Relaxed surfaces of Li2Ir (P63/mmc)

Miller indices refer to the conventional cell with roughly a = 2.7 Å, c = 13.5 Å. A slab's termination, or an adsorbate's site, needn't be the most stable one. Unless it was free, the lattice is the bulk crystal's, which may come from another functional.

A (0001) slab (2 Ir and 4 Li atoms), relaxed in r2SCAN:
6
Lattice="2.69 0 0 -1.345 2.3296 0 0 0 25.4531" pbc="T T F"
Li 0 1.553 7.236
Ir 0 0 9.26
Li 0 1.553 11.355
Li 1.345 0.777 14.098
Ir 0 0 16.194
Li 1.345 0.777 18.217
